Relaxed structures from a DFT study of Sn on Hf's site next to interstitial O in HfO2 (P21/c)

They can include metastable forms, forms that only their symmetry keeps from distorting, and reference structures, such as a clean host or a free molecule. Many lattices were held, and may come from another functional. Learned potentials proposed many of the starting structures, and made any amorphous part.

A supercell with the defect (47 Hf, 97 O and 1 Sn atoms, charge +2), relaxed in r2SCAN:
145
Lattice="-4.2489 10.3633 -5.2169 4.2489 10.3633 5.2169 11.0918 -5.1816 -5.2374" pbc="T T T"
Hf 7.652 5.286 -8.874
O 6.165 6.532 -7.953
O 6.646 3.857 -7.729
O 6.626 9.07 -7.735
O 8.473 11.231 -7.126
O 8.462 0.854 -7.014
O 8.445 5.994 -7.01
O 3.358 6.058 -7.032
Hf 5.059 4.977 -6.733
Hf 5.071 10.138 -6.736
Hf 7.29 2.373 -6.306
Hf 2.181 7.562 -6.317
Hf 7.312 7.58 -6.328
O 9.042 -1.748 -6.06
O 9.028 3.456 -6.076
O 3.9 3.466 -6.023
O -1.194 8.629 -6.037
O 3.898 8.648 -6.03
O 9.026 8.714 -6.021
O 10.803 1.281 -5.356
O 10.84 6.441 -5.367
O 0.65 11.632 -5.351
O 10.957 -3.938 -5.33
O 5.726 1.258 -5.337
O 0.609 6.452 -5.334
O 5.74 6.454 -5.35
O 5.73 11.616 -5.342
O 10.848 11.609 -5.323
O 6.22 3.936 -5.125
O 1.11 9.12 -5.121
O 6.222 9.1 -5.119
O 8.051 12.05 -4.46
O 8.031 1.748 -4.419
O 2.937 6.903 -4.43
O 8.055 6.933 -4.445
O 2.928 12.094 -4.427
O -2.181 12.235 -4.265
Hf 9.749 -2.378 -4.153
Hf 9.737 2.856 -4.161
Hf -0.19 13.127 -4.209
Hf 4.654 2.806 -4.138
Hf -0.457 7.994 -4.139
Hf 4.664 7.978 -4.143
Hf 9.779 8.002 -4.137
Hf 4.662 13.165 -4.138
Hf 9.726 13.152 -4.14
Hf 11.808 0.293 -3.752
Hf 6.867 0.214 -3.722
Hf 1.76 5.41 -3.718
Hf 6.874 5.42 -3.722
Hf 11.987 5.393 -3.716
Hf 1.807 10.546 -3.694
Hf 6.863 10.567 -3.701
Hf 11.986 10.577 -3.696
Hf 6.863 15.758 -3.708
O 8.594 -0.863 -3.45
O -1.62 9.576 -3.477
O 3.472 4.31 -3.419
O 8.594 4.353 -3.446
O 3.495 9.477 -3.407
O 8.59 9.491 -3.413
O 3.469 14.672 -3.423
O 8.587 14.671 -3.418
O -2.145 13.159 -3.069
O 5.303 1.333 -2.731
O 10.37 1.377 -2.736
O 0.184 6.512 -2.724
O 5.3 6.514 -2.732
O 10.429 6.522 -2.738
O 0.248 11.688 -2.745
O 5.296 11.692 -2.726
O 10.413 11.711 -2.726
O 5.294 16.879 -2.731
O 5.793 -1.332 -2.517
O 0.683 3.853 -2.521
O 5.801 3.853 -2.521
O 10.904 3.861 -2.519
O 0.67 9.018 -2.512
O 5.799 9.026 -2.497
O 10.91 9.035 -2.511
O 0.574 14.244 -2.525
O 5.788 14.208 -2.51
O 7.619 0.859 -1.829
O 2.504 6.049 -1.825
O 12.747 6.05 -1.825
O 7.62 6.067 -1.818
O 2.512 11.22 -1.795
O 7.619 11.249 -1.819
O 2.49 16.413 -1.799
O 2.48 0.879 -1.706
Hf 4.229 4.98 -1.554
Hf 4.223 -0.218 -1.537
Hf -0.915 4.973 -1.542
Hf 9.344 4.985 -1.538
Hf 4.23 10.143 -1.51
Hf -0.884 10.152 -1.529
Hf 9.33 10.151 -1.534
Hf 4.227 15.33 -1.53
Sn -0.889 15.414 -1.46
Hf 1.299 2.447 -1.154
Hf 6.498 2.379 -1.147
Hf 11.545 2.384 -1.106
Hf 1.323 7.548 -1.102
Hf 6.444 7.565 -1.092
Hf 11.555 7.553 -1.11
Hf 1.324 12.733 -1.085
Hf 6.435 12.737 -1.09
Hf 1.339 17.93 -1.074
O 3.091 3.438 -0.781
O 8.192 3.454 -0.839
O 13.267 3.455 -0.824
O 3.032 8.631 -0.798
O 8.152 8.659 -0.798
O 3.035 13.824 -0.826
O 4.873 6.436 -0.11
O 9.983 6.443 -0.121
O 4.869 11.62 -0.11
O 0.239 3.938 0.092
O 5.446 3.949 0.092
O 10.485 3.921 0.097
O 0.25 9.106 0.104
O 5.346 9.109 0.124
O 10.483 9.105 0.092
O 0.272 14.286 0.124
O 5.349 14.298 0.095
O 0.22 19.435 0.127
O 2.086 6.798 0.775
O 7.185 6.929 0.811
O 12.31 6.886 0.781
O 2.066 12.082 0.793
O 7.17 12.088 0.825
O 2.049 17.302 0.836
Hf 3.772 7.976 1.079
Hf 8.914 8.003 1.079
Hf 3.783 13.169 1.059
Hf 6.041 5.437 1.523
Hf 5.997 10.576 1.531
O 2.429 4.142 1.688
O 2.605 9.472 1.809
O 7.72 9.511 1.813
O 2.62 14.686 1.792
O 4.394 6.493 2.514
O 4.436 11.711 2.495
O 4.925 9.019 2.728
Hf 3.36 10.141 3.699
